Relaxed structures from a DFT study of a single Cu adatom on Ta(110) with W in a quarter of its top layer

They can include metastable forms and reference structures, such as a clean host or a free molecule. Learned potentials proposed many of the starting structures, and made any amorphous part.

A clean slab (Ta60W4), relaxed in r2SCAN+rVV10 with the first 32 atoms held:
64
Lattice="11.4114 0 0 -3.8038 10.7588 0 0 0 22.5" pbc="T T F"
Ta 0 0 2
Ta 2.853 0 2
Ta 5.706 0 2
Ta 8.559 0 2
Ta -0.951 2.69 2
Ta 1.902 2.69 2
Ta 4.755 2.69 2
Ta 7.608 2.69 2
Ta -1.902 5.38 2
Ta 0.951 5.379 2
Ta 3.804 5.38 2
Ta 6.657 5.379 2
Ta -2.853 8.069 2
Ta 0 8.069 2
Ta 2.853 8.069 2
Ta 5.706 8.069 2
Ta 0.951 1.345 4.329
Ta 3.804 1.345 4.329
Ta 6.657 1.345 4.329
Ta 9.51 1.345 4.329
Ta 0 4.035 4.329
Ta 2.853 4.035 4.329
Ta 5.706 4.035 4.329
Ta 8.559 4.035 4.329
Ta -0.951 6.724 4.329
Ta 1.902 6.724 4.329
Ta 4.755 6.724 4.329
Ta 7.608 6.724 4.329
Ta -1.902 9.414 4.329
Ta 0.951 9.414 4.329
Ta 3.804 9.414 4.329
Ta 6.657 9.414 4.329
Ta 4.739 2.701 6.639
Ta 10.445 2.701 6.639
Ta 0.966 5.369 6.639
Ta 6.672 5.369 6.639
Ta 2.837 8.08 6.639
Ta 8.543 8.08 6.639
Ta -0.936 10.748 6.639
Ta 4.77 10.748 6.639
Ta 0.011 0.015 6.656
Ta 5.717 0.015 6.656
Ta 1.891 2.675 6.656
Ta 7.597 2.675 6.656
Ta -1.891 5.395 6.656
Ta 3.815 5.395 6.656
Ta -0.011 8.054 6.656
Ta 5.695 8.054 6.656
W 0.951 1.345 8.753
W 6.657 1.345 8.753
W -0.951 6.724 8.753
W 4.755 6.724 8.753
Ta 3.804 1.345 8.874
Ta 9.51 1.345 8.874
Ta 0 4.035 8.874
Ta 2.853 4.035 8.878
Ta 5.706 4.035 8.874
Ta 8.559 4.035 8.878
Ta 1.902 6.724 8.874
Ta 7.608 6.724 8.874
Ta -1.902 9.414 8.874
Ta 0.951 9.414 8.878
Ta 3.804 9.414 8.874
Ta 6.657 9.414 8.878

A clean slab (Ta60W4), relaxed in PBEsol with the first 32 atoms held:
64
Lattice="11.3674 0 0 -3.7891 10.7173 0 0 0 22.4132" pbc="T T F"
Ta 0 0 1.992
Ta 2.842 0 1.992
Ta 5.684 0 1.992
Ta 8.526 0 1.992
Ta -0.947 2.679 1.992
Ta 1.895 2.679 1.992
Ta 4.736 2.679 1.992
Ta 7.578 2.679 1.992
Ta -1.895 5.359 1.992
Ta 0.947 5.359 1.992
Ta 3.789 5.359 1.992
Ta 6.631 5.359 1.992
Ta -2.842 8.038 1.992
Ta 0 8.038 1.992
Ta 2.842 8.038 1.992
Ta 5.684 8.038 1.992
Ta 0.947 1.34 4.313
Ta 3.789 1.34 4.313
Ta 6.631 1.34 4.313
Ta 9.473 1.34 4.313
Ta 0 4.019 4.313
Ta 2.842 4.019 4.313
Ta 5.684 4.019 4.313
Ta 8.525 4.019 4.313
Ta -0.947 6.698 4.313
Ta 1.895 6.698 4.313
Ta 4.736 6.698 4.313
Ta 7.578 6.698 4.313
Ta -1.895 9.378 4.313
Ta 0.947 9.378 4.313
Ta 3.789 9.378 4.313
Ta 6.631 9.378 4.313
Ta 0.009 0.012 6.627
Ta 5.692 0.012 6.627
Ta 1.886 2.667 6.627
Ta 4.723 2.689 6.615
Ta 7.57 2.667 6.627
Ta 10.406 2.689 6.615
Ta 0.961 5.349 6.615
Ta 6.645 5.349 6.615
Ta -1.886 5.371 6.627
Ta 3.798 5.371 6.627
Ta -0.008 8.026 6.627
Ta 2.828 8.048 6.615
Ta 5.675 8.026 6.627
Ta 8.512 8.048 6.615
Ta -0.934 10.708 6.615
Ta 4.75 10.708 6.615
W 0.947 1.34 8.721
W 6.631 1.34 8.721
W -0.947 6.698 8.721
W 4.736 6.698 8.721
Ta 3.789 1.34 8.84
Ta 9.473 1.34 8.84
Ta 0 4.019 8.84
Ta 2.842 4.019 8.843
Ta 5.684 4.019 8.84
Ta 8.525 4.019 8.843
Ta 1.895 6.698 8.84
Ta 7.578 6.698 8.84
Ta -1.895 9.378 8.84
Ta 0.947 9.378 8.843
Ta 3.789 9.378 8.84
Ta 6.631 9.378 8.843

A clean slab (Ta60W4), relaxed in RPBE with the first 32 atoms held:
64
Lattice="11.5673 0 0 -3.8558 10.9058 0 0 0 22.8073" pbc="T T F"
Ta 0 0 2.027
Ta 2.892 0 2.027
Ta 5.784 0 2.027
Ta 8.675 0 2.027
Ta -0.964 2.727 2.027
Ta 1.928 2.727 2.027
Ta 4.82 2.727 2.027
Ta 7.712 2.727 2.027
Ta -1.928 5.453 2.027
Ta 0.964 5.453 2.027
Ta 3.856 5.453 2.027
Ta 6.748 5.453 2.027
Ta -2.892 8.179 2.027
Ta 0 8.179 2.027
Ta 2.892 8.179 2.027
Ta 5.784 8.179 2.027
Ta 0.964 1.363 4.388
Ta 3.856 1.363 4.388
Ta 6.748 1.363 4.388
Ta 9.639 1.363 4.388
Ta 0 4.09 4.388
Ta 2.892 4.09 4.388
Ta 5.784 4.09 4.388
Ta 8.675 4.09 4.388
Ta -0.964 6.816 4.388
Ta 1.928 6.816 4.388
Ta 4.82 6.816 4.388
Ta 7.712 6.816 4.388
Ta -1.928 9.543 4.388
Ta 0.964 9.543 4.388
Ta 3.856 9.543 4.388
Ta 6.748 9.543 4.388
Ta 0.011 0.015 6.749
Ta 5.795 0.015 6.749
Ta 1.917 2.711 6.749
Ta 4.804 2.738 6.732
Ta 7.701 2.711 6.749
Ta 10.588 2.738 6.732
Ta 0.98 5.442 6.732
Ta 6.763 5.442 6.732
Ta -1.917 5.468 6.749
Ta 3.867 5.468 6.749
Ta -0.011 8.164 6.749
Ta 2.876 8.191 6.732
Ta 5.773 8.164 6.749
Ta 8.66 8.191 6.732
Ta -0.948 10.895 6.732
Ta 4.836 10.895 6.732
W 0.964 1.363 8.866
W 6.748 1.363 8.866
W -0.964 6.816 8.866
W 4.82 6.816 8.866
Ta 3.856 1.363 8.986
Ta 9.639 1.363 8.986
Ta 0 4.09 8.986
Ta 2.892 4.09 8.989
Ta 5.784 4.09 8.986
Ta 8.675 4.09 8.989
Ta 1.928 6.816 8.986
Ta 7.712 6.816 8.986
Ta -1.928 9.543 8.986
Ta 0.964 9.543 8.989
Ta 3.856 9.543 8.986
Ta 6.748 9.543 8.989
